Relaxed structures from a DFT study of Ti in place of Hf at the 180° domain wall on (100) in polar orthorhombic (Pca21) Hf0.5Zr0.5O2

They can include metastable forms and reference structures, such as a clean host or a free molecule. Learned potentials proposed many of the starting structures, and made any amorphous part.

The defect with the wall at one place (Hf31O128TiZr32), relaxed in r2SCAN+rVV10:
192
Lattice="5.0629 5.039 0 -5.0629 5.039 0 -0.0854 -0.0874 41.9046" pbc="T T T"
Hf -4.949 4.943 0.153
Hf 0.114 4.943 0.153
O -2.821 5.79 0.581
O 2.242 5.79 0.581
O -1.226 3.433 1.248
O -1.226 8.472 1.248
O 1.29 3.6 1.359
O 1.29 8.639 1.359
O -0.47 0.805 1.916
O -0.47 5.844 1.916
Zr -2.415 4.909 2.438
Zr 2.648 4.909 2.438
Hf 0.072 2.573 2.771
Hf 0.072 7.612 2.771
O -3.102 6.656 3.226
O 1.961 6.656 3.226
O -1.168 3.944 3.85
O 3.895 3.944 3.85
O -3.72 3.932 3.993
O 1.343 3.932 3.993
O -0.594 1.567 4.511
O -0.594 6.606 4.511
Zr -2.453 2.558 5.055
Zr -2.453 7.597 5.055
Hf 0.078 4.898 5.395
Hf 0.078 9.937 5.395
O -3.145 5.875 5.882
O 1.918 5.875 5.882
O -1.182 3.529 6.457
O -1.182 8.568 6.457
O 1.333 3.532 6.626
O 1.333 8.571 6.626
O -0.612 0.86 7.138
O -0.612 5.899 7.138
Zr -2.46 4.905 7.686
Zr 2.603 4.905 7.686
Hf 0.066 2.561 8.021
Hf 0.066 7.6 8.021
O -3.163 6.62 8.518
O 1.9 6.62 8.518
O -1.193 3.925 9.08
O 3.87 3.925 9.08
O -3.739 3.925 9.256
O 1.324 3.925 9.256
O -0.625 1.554 9.764
O -0.625 6.593 9.764
Zr -2.472 2.548 10.315
Zr -2.472 7.587 10.315
Hf 0.056 4.894 10.649
Hf 0.056 9.932 10.649
O -3.174 5.871 11.15
O 1.889 5.872 11.15
O -1.202 3.527 11.707
O -1.202 8.566 11.706
O 1.313 3.524 11.884
O 1.313 8.563 11.885
O -0.636 0.857 12.393
O -0.637 5.896 12.393
Zr -2.482 4.898 12.944
Zr 2.581 4.898 12.944
Hf 0.047 2.553 13.277
Hf 0.047 7.593 13.278
O -3.185 6.612 13.778
O 1.879 6.612 13.779
O -1.212 3.915 14.335
O 3.851 3.916 14.335
O -3.759 3.919 14.514
O 1.304 3.92 14.511
O -0.644 1.546 15.025
O -0.644 6.585 15.022
Zr -2.493 2.541 15.573
Zr -2.492 7.58 15.571
Hf 0.037 4.885 15.904
Hf 0.039 9.926 15.91
O -3.186 5.861 16.405
O 1.869 5.865 16.409
O -1.221 3.521 16.964
O -1.22 8.558 16.963
O 1.292 3.512 17.133
O 1.297 8.555 17.141
O -0.648 0.847 17.663
O -0.648 5.882 17.656
Zr -2.496 4.892 18.202
Zr 2.56 4.887 18.198
Hf 0.028 2.554 18.535
Hf 0.033 7.58 18.535
O -3.201 6.617 19.023
O 1.88 6.608 19.044
O -1.227 3.908 19.596
O 3.826 3.9 19.589
O 1.279 3.938 19.746
O -3.769 3.898 19.754
O -0.637 1.554 20.32
O -0.631 6.599 20.294
Zr -2.501 2.543 20.834
Zr 2.535 2.532 20.831
Hf 0.041 9.897 21.132
Hf 0.046 4.898 21.17
O -3.1 5.758 21.567
O 1.946 5.815 21.662
O -1.276 3.628 22.226
O -1.274 8.587 22.22
O 1.22 3.453 22.315
O 1.213 8.408 22.404
O -0.335 0.701 22.947
O -0.499 6.045 22.975
Zr -2.6 4.929 23.438
Zr 2.61 4.882 23.418
Ti -0.028 7.664 23.72
Hf -0.053 2.535 23.764
O -2.951 6.764 24.118
O 2.838 6.765 24.16
O 1.216 4.151 24.845
O -1.308 3.97 24.885
O -3.88 4.113 24.874
O -1.294 8.753 24.862
O 0.428 6.743 25.362
O 0.184 1.744 25.654
Zr -2.636 2.607 25.973
Zr 2.285 2.575 26.008
Hf 4.9 4.896 26.347
Hf -0.1 4.977 26.305
O -2.014 5.898 26.734
O 2.957 5.821 26.761
O 1.109 3.556 27.424
O 1.121 8.567 27.415
O -1.389 3.584 27.53
O -1.402 8.606 27.549
O 0.53 0.857 28.082
O 0.51 5.936 28.056
Zr -2.669 4.924 28.599
Zr 2.382 4.934 28.613
Hf -0.14 2.592 28.942
Hf -0.137 7.643 28.947
O -1.992 6.657 29.42
O 3.077 6.665 29.417
O -3.936 3.967 30.017
O 1.115 3.96 30.012
O -1.395 3.957 30.169
O 3.666 3.957 30.176
O 0.535 1.594 30.692
O 0.547 6.627 30.686
Zr -2.665 2.582 31.234
Zr 2.394 2.577 31.232
Hf -0.131 4.924 31.57
Hf 4.933 4.924 31.572
O -1.973 5.898 32.063
O 3.09 5.899 32.063
O 1.126 3.555 32.631
O 1.127 8.592 32.633
O -1.389 3.553 32.798
O -1.39 8.591 32.799
O 0.552 0.884 33.319
O 0.551 5.923 33.318
Zr -2.659 4.926 33.862
Zr 2.403 4.927 33.861
Hf -0.129 2.585 34.198
Hf -0.129 7.624 34.198
O -1.968 6.648 34.694
O 3.096 6.648 34.693
O -3.932 3.948 35.258
O 1.131 3.948 35.258
O -1.385 3.956 35.421
O 3.677 3.956 35.422
O 0.55 1.582 35.954
O 0.55 6.621 35.954
Zr -2.657 2.575 36.486
Zr 2.406 2.575 36.487
Hf -0.122 4.915 36.828
Hf 4.94 4.915 36.828
O -1.972 5.883 37.32
O 3.091 5.883 37.32
O 1.136 3.554 37.889
O 1.136 8.592 37.89
O -1.385 3.529 38.024
O -1.385 8.568 38.024
O 0.515 0.849 38.612
O 0.515 5.888 38.612
Zr -2.632 4.911 39.108
Zr 2.431 4.911 39.108
Hf -0.151 2.58 39.446
Hf -0.151 7.619 39.446
O -2.105 6.713 39.909
O 2.958 6.713 39.909
O -3.851 3.86 40.525
O 1.212 3.86 40.525
O -1.308 4.071 40.627
O 3.755 4.071 40.627
O 0.191 1.665 41.261
O 0.191 6.704 41.261
Zr -2.643 2.527 41.73
Zr 2.42 2.527 41.73

The defect with the wall at one place (Hf31O128TiZr32), relaxed in r2SCAN+rVV10:
192
Lattice="5.0629 5.039 0 -5.0629 5.039 0 -0.0854 -0.0874 41.9046" pbc="T T T"
Hf -4.947 4.936 0.153
Hf 0.116 4.936 0.153
O -2.818 5.785 0.58
O 2.245 5.785 0.58
O -1.221 3.43 1.247
O -1.221 8.468 1.247
O 1.295 3.595 1.357
O 1.295 8.634 1.358
O -0.465 0.802 1.915
O -0.466 5.841 1.915
Zr -2.41 4.906 2.438
Zr 2.652 4.906 2.438
Hf 0.077 2.57 2.771
Hf 0.077 7.609 2.771
O -3.095 6.655 3.225
O 1.968 6.655 3.225
O -1.161 3.943 3.849
O 3.902 3.943 3.849
O -3.713 3.93 3.991
O 1.35 3.931 3.991
O -0.587 1.567 4.51
O -0.587 6.606 4.51
Zr -2.445 2.559 5.054
Zr -2.445 7.598 5.054
Hf 0.086 4.899 5.394
Hf 0.086 9.938 5.394
O -3.136 5.877 5.88
O 1.926 5.876 5.88
O -1.173 3.531 6.454
O -1.173 8.57 6.454
O 1.343 3.534 6.623
O 1.343 8.573 6.623
O -0.601 0.863 7.135
O -0.601 5.902 7.135
Zr -2.45 4.908 7.684
Zr 2.613 4.908 7.684
Hf 0.077 2.564 8.019
Hf 0.077 7.603 8.019
O -3.15 6.625 8.515
O 1.913 6.625 8.515
O -1.18 3.93 9.077
O 3.883 3.93 9.077
O -3.727 3.931 9.252
O 1.336 3.931 9.252
O -0.613 1.56 9.761
O -0.612 6.599 9.761
Zr -2.459 2.555 10.313
Zr -2.458 7.594 10.312
Hf 0.071 4.901 10.646
Hf 0.071 9.94 10.646
O -3.16 5.879 11.146
O 1.903 5.879 11.146
O -1.187 3.535 11.702
O -1.187 8.574 11.702
O 1.329 3.533 11.881
O 1.329 8.572 11.881
O -0.621 0.866 12.388
O -0.621 5.905 12.388
Zr -2.466 4.908 12.941
Zr 2.598 4.908 12.941
Hf 0.064 2.563 13.273
Hf 0.064 7.601 13.274
O -3.169 6.622 13.775
O 1.896 6.623 13.775
O -1.194 3.927 14.33
O 3.87 3.927 14.329
O -3.74 3.929 14.51
O 1.322 3.93 14.509
O -0.629 1.558 15.017
O -0.628 6.595 15.017
Zr -2.472 2.555 15.569
Zr -2.473 7.593 15.569
Hf 0.056 4.899 15.902
Hf 0.058 9.94 15.902
O -3.173 5.878 16.404
O 1.886 5.881 16.404
O -1.201 3.535 16.958
O -1.199 8.574 16.953
O 1.315 3.531 17.137
O 1.316 8.574 17.14
O -0.636 0.865 17.645
O -0.635 5.904 17.647
Zr -2.478 4.907 18.201
Zr 2.583 4.908 18.195
Hf 0.048 2.56 18.533
Hf 0.052 7.602 18.525
O -3.181 6.621 19.032
O 1.885 6.626 19.033
O -1.206 3.925 19.586
O 3.854 3.92 19.574
O -3.754 3.923 19.772
O 1.304 3.935 19.76
O -0.635 1.559 20.284
O -0.639 6.596 20.275
Zr -2.483 2.551 20.832
Zr -2.486 7.589 20.829
Hf 0.064 4.918 21.146
Hf 0.037 9.916 21.162
O 1.908 5.849 21.629
O -3.164 5.845 21.66
O -1.221 3.603 22.214
O -1.229 8.593 22.182
O 1.293 3.517 22.364
O 1.254 8.518 22.413
O -0.644 0.882 22.899
O -0.574 6.021 22.95
Zr -2.528 4.879 23.449
Zr 2.596 4.882 23.422
Hf 0.048 2.568 23.769
Ti 0.09 7.531 23.797
O 1.863 6.658 24.212
O -3.185 6.63 24.251
O -1.213 3.917 24.824
O -1.172 8.877 24.763
O -3.764 3.936 24.941
O 1.315 3.952 24.941
O -0.471 6.663 25.538
O -0.573 1.574 25.565
Zr -2.518 2.534 26.025
Zr -2.461 7.581 26.007
Hf -4.971 4.861 26.34
Hf 0.077 4.874 26.354
O -2.811 5.72 26.724
O 2.16 5.721 26.733
O 1.215 3.315 27.486
O -1.307 3.626 27.486
O 1.209 8.357 27.505
O -1.301 8.704 27.475
O 0.23 0.717 28.198
O 0.155 5.754 28.215
Zr -2.684 4.892 28.635
Zr 2.353 4.885 28.636
Hf -0.137 2.547 28.953
Hf -0.147 7.601 28.969
O -2.119 6.698 29.371
O 2.958 6.676 29.361
O 1.123 3.966 30.05
O -3.934 3.969 30.055
O -1.391 3.913 30.17
O 3.67 3.92 30.169
O 0.489 1.602 30.728
O 0.496 6.64 30.722
Zr -2.679 2.566 31.239
Zr 2.379 2.565 31.243
Hf -0.141 4.901 31.578
Hf 4.925 4.902 31.578
O -2.001 5.866 32.043
O 3.061 5.866 32.044
O 1.118 3.533 32.649
O 1.121 8.569 32.649
O -1.397 3.535 32.8
O -1.397 8.574 32.8
O 0.534 0.859 33.329
O 0.532 5.898 33.328
Zr -2.668 4.909 33.865
Zr 2.395 4.911 33.864
Hf -0.134 2.569 34.204
Hf -0.134 7.609 34.203
O -1.98 6.636 34.688
O 3.083 6.636 34.689
O -3.936 3.936 35.266
O 1.126 3.936 35.265
O -1.39 3.942 35.422
O 3.673 3.942 35.422
O 0.542 1.572 35.959
O 0.542 6.61 35.958
Zr -2.661 2.563 36.49
Zr 2.402 2.563 36.489
Hf -0.126 4.902 36.831
Hf -0.126 9.94 36.831
O -1.977 5.87 37.318
O 3.086 5.87 37.318
O 1.134 3.542 37.893
O 1.134 8.58 37.893
O -1.387 3.518 38.025
O -1.387 8.557 38.024
O 0.511 0.837 38.614
O 0.511 5.876 38.614
Zr -2.633 4.902 39.11
Zr 2.429 4.902 39.11
Hf -0.151 2.571 39.448
Hf -0.151 7.61 39.448
O -2.108 6.705 39.908
O 2.955 6.705 39.908
O -3.85 3.852 40.526
O 1.212 3.852 40.526
O -1.307 4.063 40.626
O 3.756 4.063 40.626
O 0.188 1.657 41.262
O 0.188 6.697 41.262
Zr -2.639 2.522 41.731
Zr 2.424 2.522 41.731

The defect with the wall at one place (Hf31O128TiZr32), relaxed in r2SCAN+rVV10:
192
Lattice="5.0629 5.039 0 -5.0629 5.039 0 -0.0854 -0.0874 41.9046" pbc="T T T"
Hf -4.948 4.934 0.154
Hf 0.115 4.934 0.154
O -2.82 5.785 0.579
O 2.243 5.785 0.579
O -1.221 3.431 1.247
O -1.221 8.47 1.247
O 1.295 3.594 1.358
O 1.295 8.633 1.358
O -0.466 0.803 1.916
O -0.465 5.841 1.916
Zr -2.41 4.908 2.438
Zr 2.653 4.908 2.438
Hf 0.078 2.571 2.771
Hf 0.078 7.61 2.771
O -3.094 6.656 3.225
O 1.969 6.656 3.225
O -1.16 3.945 3.849
O 3.903 3.945 3.849
O -3.712 3.933 3.99
O 1.351 3.933 3.99
O -0.586 1.57 4.511
O -0.586 6.609 4.511
Zr -2.443 2.562 5.054
Zr -2.443 7.601 5.054
Hf 0.088 4.902 5.394
Hf 0.088 9.941 5.394
O -3.135 5.879 5.879
O 1.928 5.879 5.879
O -1.171 3.534 6.454
O -1.171 8.573 6.454
O 1.346 3.538 6.622
O 1.346 8.577 6.622
O -0.598 0.867 7.135
O -0.598 5.906 7.135
Zr -2.447 4.913 7.684
Zr 2.616 4.913 7.683
Hf 0.08 2.569 8.018
Hf 0.08 7.608 8.018
O -3.147 6.63 8.515
O 1.916 6.63 8.515
O -1.176 3.936 9.076
O 3.887 3.936 9.076
O -3.723 3.936 9.251
O 1.34 3.936 9.251
O -0.609 1.566 9.76
O -0.609 6.605 9.761
Zr -2.455 2.562 10.312
Zr -2.455 7.601 10.312
Hf 0.075 4.907 10.645
Hf 0.075 9.946 10.645
O -3.156 5.886 11.145
O 1.907 5.886 11.145
O -1.182 3.542 11.702
O -1.182 8.581 11.701
O 1.334 3.541 11.88
O 1.334 8.58 11.881
O -0.616 0.874 12.387
O -0.616 5.913 12.387
Zr -2.461 4.917 12.94
Zr 2.602 4.917 12.94
Hf 0.068 2.571 13.272
Hf 0.069 7.609 13.273
O -3.164 6.631 13.774
O 1.901 6.631 13.774
O -1.188 3.937 14.328
O 3.875 3.937 14.327
O -3.735 3.938 14.51
O 1.328 3.939 14.509
O -0.625 1.567 15.015
O -0.624 6.605 15.015
Zr -2.466 2.565 15.568
Zr -2.467 7.603 15.568
Hf -5 4.911 15.9
Hf 0.061 4.909 15.901
O -3.169 5.89 16.403
O 1.89 5.892 16.403
O -1.195 3.546 16.957
O -1.193 8.585 16.951
O 1.321 3.543 17.138
O 1.322 8.586 17.141
O -0.632 0.878 17.642
O -0.631 5.916 17.644
Zr -2.472 4.92 18.201
Zr 2.589 4.921 18.194
Hf 0.053 2.572 18.531
Hf 0.057 7.613 18.523
O -3.18 6.631 19.032
O 1.887 6.635 19.035
O -1.2 3.938 19.584
O 3.861 3.932 19.569
O -3.747 3.933 19.776
O 1.31 3.946 19.765
O -0.636 1.57 20.276
O -0.64 6.607 20.269
Zr -2.477 2.564 20.833
Zr -2.479 7.603 20.829
Hf 0.067 4.934 21.146
Hf 0.041 9.931 21.158
O 1.904 5.871 21.637
O -3.168 5.864 21.666
O -1.217 3.618 22.213
O -1.23 8.616 22.173
O 1.3 3.539 22.378
O 1.256 8.535 22.426
O -0.654 0.913 22.878
O -0.587 6.045 22.931
Zr 2.607 4.901 23.426
Zr -2.528 4.894 23.451
Hf 0.054 2.582 23.769
Ti 0.09 7.531 23.801
O 1.826 6.649 24.241
O -3.204 6.623 24.272
O -1.19 3.954 24.821
O -1.149 8.905 24.753
O -3.743 3.938 24.976
O 1.341 3.949 24.979
O -0.664 1.553 25.504
O -0.562 6.638 25.5
Zr -2.496 2.57 26.039
Zr -2.444 7.602 26.022
Hf -4.995 4.898 26.357
Hf 0.071 4.905 26.378
O -3.12 5.854 26.837
O 1.931 5.857 26.85
O -1.21 3.559 27.438
O -1.205 8.61 27.425
O 1.311 3.511 27.553
O 1.303 8.554 27.562
O -0.506 0.824 28.19
O -0.52 5.872 28.183
Zr -2.489 4.923 28.649
Zr 2.58 4.924 28.65
Hf 0.09 2.591 28.973
Hf 0.087 7.633 28.982
O -2.863 6.78 29.358
O 2.197 6.778 29.359
O -1.302 3.819 30.11
O 3.761 3.818 30.109
O -3.849 4.147 30.126
O 1.215 4.149 30.122
O 0.194 1.713 30.843
O 0.19 6.75 30.842
Zr -2.696 2.576 31.265
Zr 2.364 2.575 31.265
Hf -0.14 4.909 31.59
Hf 4.923 4.912 31.592
O -2.112 5.815 31.994
O 2.952 5.816 31.994
O 1.128 3.498 32.682
O 1.128 8.537 32.683
O -1.389 3.547 32.797
O -1.39 8.586 32.796
O 0.491 0.823 33.359
O 0.491 5.862 33.358
Zr -2.678 4.899 33.87
Zr 2.384 4.899 33.869
Hf -0.14 2.565 34.208
Hf -0.14 7.604 34.207
O -2.005 6.641 34.67
O 3.059 6.641 34.67
O -3.941 3.934 35.279
O 1.122 3.934 35.279
O -1.394 3.935 35.422
O 3.669 3.935 35.422
O 0.528 1.572 35.966
O 0.527 6.611 35.966
Zr -2.668 2.559 36.49
Zr 2.395 2.559 36.49
Hf -0.13 4.895 36.834
Hf -0.13 9.934 36.833
O -1.988 5.862 37.313
O 3.075 5.862 37.313
O 1.131 3.535 37.898
O 1.131 8.574 37.898
O -1.391 3.513 38.025
O -1.391 8.552 38.024
O 0.503 0.831 38.617
O 0.503 5.87 38.617
Zr -2.637 4.898 39.111
Zr 2.426 4.898 39.111
Hf -0.155 2.567 39.449
Hf -0.154 7.606 39.449
O -2.114 6.703 39.906
O 2.949 6.703 39.906
O -3.853 3.849 40.528
O 1.21 3.849 40.528
O -1.309 4.061 40.626
O 3.753 4.061 40.626
O 0.179 1.656 41.264
O 0.179 6.695 41.264
Zr -2.638 2.522 41.731
Zr 2.425 2.521 41.731
